Relaxed structures from a DFT study of Fe on Ga's site at the Ga core of the 30° Shockley partial in GaAs (F-43m)

They can include metastable forms and reference structures, such as a clean host or a free molecule. Learned potentials proposed many of the starting structures, and made any amorphous part.

The defect in the dipole's cell (As288FeGa287, charge -1, net moment 4 μB), relaxed in r2SCAN:
576
Lattice="21.4436 -19.6645 0.9696 20.3312 19.6645 -0.8532 0 0 16.0337" pbc="T T T"
As 12.495 9.419 -0.37
Ga 28.724 10.222 -0.284
As 17.197 6.135 -0.186
As 24.154 6.12 -0.152
Ga 19.518 6.943 -0.152
Ga 26.46 6.933 -0.204
As 19.49 9.395 -0.165
As 26.427 9.386 -0.208
Ga 14.831 10.232 -0.239
Ga 21.806 10.208 -0.157
As 14.854 12.69 -0.221
Ga 17.263 3.685 -0.12
Ga 24.222 3.666 -0.099
As 21.806 12.662 -0.121
Ga 17.186 13.495 -0.131
Ga 24.115 13.477 -0.148
As 24.138 15.932 -0.073
Ga 22.029 0.397 0.042
As 17.266 15.948 -0.036
Ga 19.587 16.777 -0.01
As 12.969 -0.453 0.142
Ga 15.215 0.418 0.051
Ga 26.864 -2.862 0.227
Ga 12.986 -2.915 0.288
As 31.661 -3.575 0.371
Ga 10.729 -6.304 0.472
Ga 31.633 -6.052 0.475
As 10.757 -3.894 0.478
As 8.392 -7.007 0.598
Ga 6.099 -2.9 0.723
Ga 34.043 -2.816 0.833
As 6.14 -0.425 0.862
Ga 3.901 0.444 0.97
As 41.226 -0.423 1.106
Ga 38.932 0.41 1.162
As 4.219 2.887 1.206
As 34.177 -0.366 1.287
Ga 6.579 3.691 1.268
As 6.637 6.149 1.368
Ga 34.49 3.755 1.519
As 34.524 6.197 1.545
Ga 8.982 6.939 1.553
Ga 11.332 10.266 1.609
As 11.428 2.814 1.681
As 32.193 2.993 1.68
As 13.69 6.136 1.716
Ga 29.91 6.995 1.677
As 29.891 9.436 1.698
As 9.583 -0.619 1.766
Ga 13.744 3.681 1.795
Ga 27.685 3.672 1.849
As 27.624 6.131 1.792
Ga 16.019 6.951 1.802
As 16.002 9.406 1.779
As 22.963 9.388 1.843
Ga 18.328 10.216 1.838
Ga 25.272 10.2 1.806
As 25.264 12.652 1.837
As 18.435 2.857 1.907
As 25.385 2.853 1.909
Ga 20.748 3.67 1.918
As 20.682 6.122 1.86
Ga 22.995 6.934 1.852
As 18.342 12.67 1.874
Ga 20.66 13.487 1.895
As 23.221 -0.421 2.045
As 30.05 -0.41 1.953
Ga 25.525 0.399 2.006
As 20.717 15.943 1.984
Ga 23.028 16.774 1.964
As 16.278 -0.413 2.112
Ga 11.766 0.4 2.075
Ga 18.577 0.409 2.067
As 18.732 -16.788 2.217
Ga 21.04 -15.958 2.181
As 21.042 -3.685 2.188
Ga 16.407 -2.866 2.216
Ga 23.356 -2.872 2.187
As 21.106 -13.501 2.254
Ga 16.497 -12.668 2.318
Ga 23.425 -12.683 2.262
As 16.501 -10.217 2.339
As 23.45 -10.226 2.289
Ga 18.809 -9.404 2.293
Ga 25.775 -9.411 2.329
As 18.787 -6.951 2.274
As 25.769 -6.955 2.301
Ga 21.1 -6.137 2.255
As 14.115 -3.702 2.307
As 28.059 -3.676 2.274
Ga 30.389 -2.826 2.299
Ga 14.154 -6.156 2.354
Ga 28.098 -6.132 2.368
Ga 9.556 -3.007 2.41
Ga 32.184 0.646 2.376
As 30.451 -10.251 2.478
Ga 11.875 -9.44 2.471
As 11.86 -6.996 2.498
As 32.797 -6.925 2.523
Ga 7.234 -6.201 2.617
Ga 35.143 -6.141 2.748
As 7.251 -3.755 2.672
Ga 7.494 0.417 2.749
As 35.196 -3.685 2.846
Ga 37.551 -2.892 2.943
As 2.834 -0.424 2.98
Ga 0.547 0.42 3.042
As 37.794 -0.436 3.155
Ga 35.507 0.36 3.254
As 7.795 2.831 3.26
As 35.618 2.855 3.47
Ga 10.169 3.593 3.607
As 10.164 6.077 3.591
Ga 33.378 6.991 3.569
As 12.496 9.411 3.643
Ga 31.087 3.842 3.694
As 31.05 6.259 3.684
Ga 12.494 6.938 3.695
Ga 28.737 10.223 3.722
As 14.927 2.857 3.843
As 28.844 2.857 3.843
As 17.192 6.125 3.821
Ga 26.468 6.944 3.801
As 19.492 9.393 3.843
As 26.433 9.397 3.8
Ga 14.83 10.224 3.772
As 14.849 12.683 3.798
As 21.919 2.853 3.932
Ga 17.256 3.672 3.891
Ga 24.224 3.668 3.908
As 24.161 6.122 3.854
Ga 19.515 6.939 3.857
Ga 21.809 10.209 3.851
As 21.819 12.666 3.886
Ga 17.18 13.489 3.882
Ga 24.131 13.486 3.859
As 24.185 15.946 3.935
Ga 22.064 0.402 4.04
Ga 28.921 0.373 3.979
As 17.237 15.944 3.982
Ga 19.562 16.773 4.001
As 19.767 -0.417 4.062
As 26.631 -0.424 4.054
Ga 15.057 0.414 4.086
As 22.184 -16.782 4.179
Ga 17.577 -15.966 4.239
Ga 24.511 -15.951 4.188
As 17.575 -3.688 4.216
As 24.533 -3.692 4.214
Ga 19.877 -2.869 4.182
Ga 26.856 -2.869 4.245
As 12.733 -0.432 4.198
As 17.638 -13.505 4.305
As 24.583 -13.496 4.27
Ga 19.947 -12.684 4.267
Ga 26.915 -12.681 4.331
As 19.964 -10.226 4.294
As 26.951 -10.22 4.348
Ga 22.28 -9.41 4.289
As 15.325 -6.962 4.343
As 22.264 -6.955 4.268
Ga 17.629 -6.141 4.28
Ga 24.587 -6.145 4.29
Ga 12.939 -2.882 4.3
As 13.047 -10.238 4.444
Ga 15.347 -9.411 4.355
As 29.301 -6.929 4.401
As 31.662 -3.581 4.391
Ga 29.287 -9.401 4.455
Ga 10.67 -6.14 4.49
Ga 31.636 -6.062 4.491
As 10.636 -3.66 4.502
As 8.384 -6.992 4.607
Ga 6.17 -2.901 4.726
As 6.416 -0.437 4.82
Ga 34.047 -2.848 4.854
Ga 4.088 0.417 4.942
Ga 32.259 0.644 4.862
As 41.153 -0.425 5.135
Ga 38.861 0.41 5.213
As 4.248 2.874 5.205
As 34.382 -0.434 5.289
Ga 6.595 3.68 5.261
As 6.646 6.141 5.364
Ga 34.513 3.747 5.495
As 32.229 2.971 5.643
As 34.533 6.19 5.551
Ga 8.986 6.936 5.555
Ga 11.33 10.263 5.62
As 11.385 2.789 5.713
As 13.678 6.116 5.731
Ga 29.905 7.001 5.715
As 29.889 9.44 5.718
Ga 13.723 3.655 5.813
Ga 27.676 3.677 5.83
As 27.618 6.135 5.801
Ga 16.012 6.935 5.809
As 16.001 9.39 5.784
Ga 18.326 10.208 5.844
Ga 25.27 10.195 5.816
As 18.44 2.858 5.914
As 25.378 2.852 5.919
Ga 20.752 3.67 5.926
As 20.683 6.122 5.868
Ga 22.996 6.933 5.858
As 22.962 9.385 5.852
As 25.258 12.646 5.852
As 18.345 12.663 5.879
Ga 20.663 13.485 5.898
As 30.245 -0.356 5.95
Ga 18.595 0.409 6.039
Ga 25.489 0.398 6.047
As 20.718 15.942 5.981
Ga 23.032 16.78 5.956
As 16.302 -0.419 6.059
As 23.195 -0.424 6.072
As 18.714 -16.789 6.23
Ga 21.028 -15.958 6.194
As 21.036 -3.687 6.2
Ga 16.409 -2.871 6.209
Ga 23.348 -2.875 6.196
As 21.099 -13.501 6.265
Ga 16.502 -12.669 6.324
Ga 23.418 -12.677 6.273
As 23.448 -10.221 6.297
Ga 18.809 -9.405 6.304
Ga 25.776 -9.405 6.34
As 18.784 -6.952 6.287
As 25.775 -6.947 6.309
Ga 14.159 -6.16 6.348
Ga 21.096 -6.14 6.266
As 14.117 -3.707 6.286
As 28.077 -3.659 6.281
Ga 30.412 -2.791 6.321
Ga 11.625 0.388 6.272
As 16.501 -10.218 6.351
Ga 11.875 -9.443 6.446
As 11.863 -7.001 6.44
Ga 28.107 -6.12 6.378
As 30.451 -10.255 6.486
As 32.79 -6.93 6.54
Ga 7.227 -6.213 6.637
Ga 9.523 -3.006 6.628
As 7.226 -3.772 6.719
Ga 35.135 -6.148 6.771
As 35.171 -3.692 6.877
As 2.87 -0.417 6.919
Ga 7.349 0.437 6.95
Ga 37.522 -2.885 6.968
Ga 0.576 0.417 7
As 37.703 -0.423 7.212
As 9.516 -0.612 7.257
As 7.757 2.856 7.289
Ga 35.402 0.431 7.361
As 35.597 2.895 7.492
Ga 10.147 3.609 7.63
As 10.154 6.086 7.603
Ga 33.371 6.991 7.574
Ga 31.091 3.72 7.685
As 31.07 6.176 7.683
Ga 12.489 6.94 7.705
As 12.494 9.409 7.652
Ga 28.723 10.223 7.734
As 28.817 2.878 7.842
As 17.197 6.134 7.832
Ga 26.46 6.933 7.813
As 26.427 9.386 7.81
Ga 14.833 10.212 7.775
As 14.859 12.662 7.799
Ga 29.013 0.431 7.926
As 21.915 2.85 7.944
As 14.949 2.856 7.851
Ga 17.263 3.685 7.897
Ga 24.222 3.666 7.919
As 24.153 6.12 7.865
Ga 19.518 6.943 7.865
As 19.489 9.395 7.854
Ga 21.806 10.207 7.86
As 21.806 12.661 7.897
Ga 17.184 13.488 7.884
Ga 24.114 13.477 7.869
As 24.138 15.931 7.946
As 26.704 -0.413 8.031
As 17.245 15.942 7.983
Ga 19.573 16.773 8.003
As 19.724 -0.416 8.08
Ga 15.215 0.418 8.069
Ga 22.028 0.397 8.06
As 22.19 -16.786 8.178
Ga 24.517 -15.956 8.186
As 17.559 -3.684 8.227
As 24.531 -3.687 8.216
Ga 19.865 -2.867 8.192
Ga 26.851 -2.864 8.242
As 12.969 -0.453 8.159
Ga 17.575 -15.965 8.257
As 17.635 -13.505 8.316
As 24.585 -13.5 8.269
Ga 19.945 -12.685 8.279
Ga 26.919 -12.693 8.333
As 19.965 -10.228 8.302
Ga 22.281 -9.41 8.299
As 22.267 -6.955 8.276
Ga 17.617 -6.138 8.29
Ga 24.588 -6.141 8.296
Ga 12.987 -2.914 8.306
As 26.95 -10.23 8.354
Ga 15.335 -9.412 8.364
As 15.31 -6.958 8.354
As 29.294 -6.935 8.411
As 31.642 -3.583 8.412
As 13.027 -10.221 8.451
Ga 29.283 -9.406 8.463
Ga 10.728 -6.303 8.49
Ga 31.627 -6.062 8.509
As 10.757 -3.894 8.496
As 8.392 -7.007 8.616
Ga 6.099 -2.9 8.74
Ga 34.02 -2.839 8.904
As 6.139 -0.425 8.879
Ga 3.899 0.442 8.988
As 41.218 -0.426 9.123
Ga 38.921 0.401 9.196
As 4.218 2.885 9.224
As 34.18 -0.388 9.328
Ga 6.578 3.689 9.284
As 6.635 6.146 9.385
Ga 34.489 3.74 9.535
As 34.524 6.186 9.559
Ga 8.98 6.936 9.57
Ga 11.327 10.267 9.628
As 11.427 2.813 9.699
As 32.193 2.978 9.699
As 13.689 6.136 9.736
Ga 29.91 6.993 9.692
As 29.891 9.434 9.714
As 9.583 -0.619 9.783
Ga 13.743 3.681 9.813
As 27.623 6.131 9.808
Ga 16.019 6.952 9.821
As 16 9.406 9.801
Ga 25.271 10.2 9.823
As 18.434 2.858 9.926
As 25.385 2.852 9.926
Ga 20.748 3.671 9.936
Ga 27.684 3.673 9.868
As 20.681 6.123 9.878
Ga 22.995 6.935 9.87
As 22.962 9.388 9.861
Ga 18.325 10.218 9.855
As 18.337 12.672 9.894
As 25.263 12.652 9.854
Ga 20.655 13.488 9.912
As 30.053 -0.426 9.977
Ga 25.525 0.397 10.025
As 20.708 15.943 9.999
Ga 23.021 16.774 9.979
As 16.278 -0.413 10.129
As 23.221 -0.422 10.062
Ga 11.766 0.4 10.092
Ga 18.577 0.409 10.084
As 18.726 -16.795 10.236
Ga 21.034 -15.962 10.199
As 21.04 -3.686 10.204
Ga 16.408 -2.866 10.233
Ga 23.354 -2.873 10.203
As 21.102 -13.506 10.272
Ga 16.495 -12.672 10.335
Ga 23.421 -12.687 10.279
As 23.444 -10.231 10.305
Ga 18.808 -9.406 10.309
Ga 25.769 -9.417 10.346
As 18.786 -6.953 10.29
As 25.759 -6.962 10.316
Ga 21.099 -6.139 10.272
As 14.116 -3.702 10.325
As 28.029 -3.685 10.28
As 16.499 -10.22 10.355
Ga 14.154 -6.156 10.37
Ga 28.084 -6.138 10.386
Ga 9.556 -3.007 10.427
Ga 30.355 -2.854 10.351
Ga 32.186 0.633 10.417
As 30.448 -10.256 10.496
Ga 11.875 -9.441 10.487
As 11.86 -6.997 10.515
As 32.795 -6.931 10.545
Ga 7.233 -6.201 10.634
Ga 35.145 -6.131 10.75
As 7.251 -3.755 10.689
Ga 7.493 0.417 10.766
As 35.153 -3.705 10.901
Ga 37.5 -2.912 10.963
As 2.83 -0.425 10.996
Ga 0.542 0.416 11.06
As 37.782 -0.451 11.179
Ga 35.496 0.349 11.321
As 7.795 2.831 11.277
As 35.617 2.854 11.489
Ga 10.169 3.594 11.624
As 10.164 6.078 11.608
Ga 33.379 6.989 11.583
Ga 31.088 3.839 11.709
As 31.051 6.257 11.699
Ga 12.493 6.943 11.713
As 12.495 9.415 11.661
Ga 28.737 10.222 11.738
As 17.191 6.128 11.841
Ga 26.467 6.944 11.818
As 26.433 9.397 11.816
Ga 14.827 10.238 11.792
As 14.84 12.694 11.817
As 14.927 2.858 11.861
As 21.92 2.852 11.949
As 28.843 2.856 11.859
Ga 17.255 3.675 11.91
Ga 24.224 3.667 11.925
As 24.161 6.122 11.871
Ga 19.513 6.941 11.874
As 19.49 9.395 11.861
Ga 21.807 10.211 11.869
As 21.816 12.667 11.903
Ga 17.169 13.498 11.9
Ga 24.128 13.487 11.876
As 24.181 15.946 11.95
Ga 28.926 0.373 11.995
As 17.223 15.95 12.001
Ga 19.548 16.771 12.015
As 19.768 -0.417 12.079
As 26.634 -0.426 12.071
Ga 15.057 0.414 12.103
Ga 22.064 0.401 12.057
As 22.18 -16.786 12.196
Ga 24.507 -15.954 12.204
As 17.576 -3.688 12.233
As 24.527 -3.693 12.231
Ga 19.878 -2.869 12.2
As 12.733 -0.432 12.215
Ga 17.573 -15.965 12.258
As 17.638 -13.504 12.322
As 24.58 -13.5 12.287
Ga 19.946 -12.684 12.285
Ga 26.911 -12.686 12.348
As 19.963 -10.226 12.311
Ga 22.279 -9.411 12.306
As 22.262 -6.956 12.286
Ga 17.629 -6.141 12.296
Ga 24.584 -6.146 12.307
Ga 12.94 -2.881 12.317
Ga 26.848 -2.873 12.261
As 26.944 -10.228 12.364
Ga 15.347 -9.411 12.371
As 15.326 -6.962 12.359
As 29.287 -6.943 12.413
As 31.655 -3.583 12.366
As 13.048 -10.239 12.458
Ga 29.277 -9.408 12.471
Ga 10.67 -6.14 12.506
Ga 31.606 -6.042 12.494
As 10.637 -3.66 12.519
As 8.384 -6.993 12.623
Ga 6.167 -2.901 12.741
As 6.415 -0.436 12.836
Fe 33.98 -2.823 12.856
Ga 32.293 0.642 12.905
Ga 4.087 0.417 12.958
As 41.15 -0.427 13.153
Ga 38.856 0.404 13.233
As 4.248 2.874 13.221
Ga 6.595 3.681 13.278
As 34.393 -0.454 13.353
As 6.647 6.142 13.381
Ga 34.512 3.754 13.51
As 34.533 6.197 13.567
Ga 8.988 6.941 13.572
Ga 11.331 10.285 13.632
As 11.385 2.79 13.73
As 32.228 2.979 13.663
As 13.678 6.12 13.748
Ga 29.905 7.001 13.729
As 29.89 9.44 13.734
Ga 13.723 3.657 13.83
Ga 27.677 3.677 13.846
As 27.619 6.135 13.817
Ga 16.011 6.943 13.829
As 15.998 9.4 13.804
Ga 25.27 10.196 13.832
As 18.44 2.858 13.931
As 25.379 2.852 13.935
Ga 20.752 3.671 13.942
As 20.684 6.123 13.884
Ga 22.996 6.933 13.875
As 22.961 9.386 13.868
Ga 18.324 10.213 13.862
As 25.257 12.646 13.868
As 18.341 12.668 13.895
Ga 20.659 13.488 13.915
As 30.252 -0.357 13.96
As 20.716 15.944 13.994
Ga 23.029 16.78 13.971
As 16.303 -0.419 14.076
As 23.195 -0.424 14.089
Ga 18.595 0.409 14.056
Ga 25.489 0.396 14.06
As 18.713 -16.791 14.246
Ga 21.025 -15.958 14.21
As 21.038 -3.687 14.219
Ga 16.41 -2.871 14.226
Ga 23.351 -2.875 14.217
As 21.099 -13.501 14.282
Ga 16.502 -12.665 14.34
Ga 23.418 -12.677 14.289
As 23.448 -10.221 14.314
Ga 18.81 -9.403 14.321
As 18.785 -6.951 14.305
As 25.773 -6.948 14.326
Ga 21.098 -6.139 14.284
As 14.118 -3.707 14.302
As 28.074 -3.659 14.296
Ga 30.415 -2.801 14.293
Ga 11.625 0.389 14.289
As 16.502 -10.214 14.368
Ga 25.774 -9.405 14.357
Ga 14.16 -6.16 14.364
Ga 28.104 -6.119 14.389
As 30.454 -10.25 14.5
Ga 11.876 -9.444 14.462
As 11.864 -7.002 14.456
As 32.794 -6.908 14.539
Ga 9.522 -3.006 14.644
Ga 7.227 -6.213 14.653
As 7.225 -3.772 14.734
Ga 35.133 -6.083 14.782
As 35.173 -3.632 14.843
As 2.871 -0.417 14.935
Ga 37.506 -2.886 15
Ga 0.579 0.419 15.014
Ga 7.349 0.438 14.966
As 37.698 -0.415 15.234
As 9.516 -0.612 15.273
As 7.758 2.858 15.305
Ga 35.403 0.483 15.352
As 35.606 2.929 15.515
Ga 10.148 3.612 15.646
As 10.156 6.09 15.619
Ga 33.372 6.995 15.59
Ga 31.09 3.729 15.697
As 31.07 6.183 15.7
Ga 12.49 6.947 15.72
Ga 29.012 0.43 15.923
As 14.949 2.856 15.867
As 28.818 2.879 15.857
As 26.705 -0.412 16.048
As 21.916 2.85 15.96
As 19.725 -0.416 16.096
As 22.191 -16.784 16.194
Ga 24.518 -15.954 16.202
As 17.559 -3.683 16.244
As 24.54 -3.684 16.238
Ga 19.865 -2.867 16.209
Ga 17.584 -15.952 16.272
As 17.641 -13.494 16.332
As 24.587 -13.498 16.286
Ga 19.949 -12.678 16.295
Ga 26.921 -12.69 16.349
As 19.968 -10.222 16.32
Ga 22.284 -9.406 16.316
As 22.271 -6.952 16.294
Ga 17.617 -6.137 16.307
Ga 24.592 -6.138 16.314
As 26.952 -10.227 16.371
Ga 15.336 -9.41 16.381
As 15.311 -6.957 16.371
As 29.299 -6.93 16.424
As 13.027 -10.218 16.468
Ga 29.286 -9.401 16.476
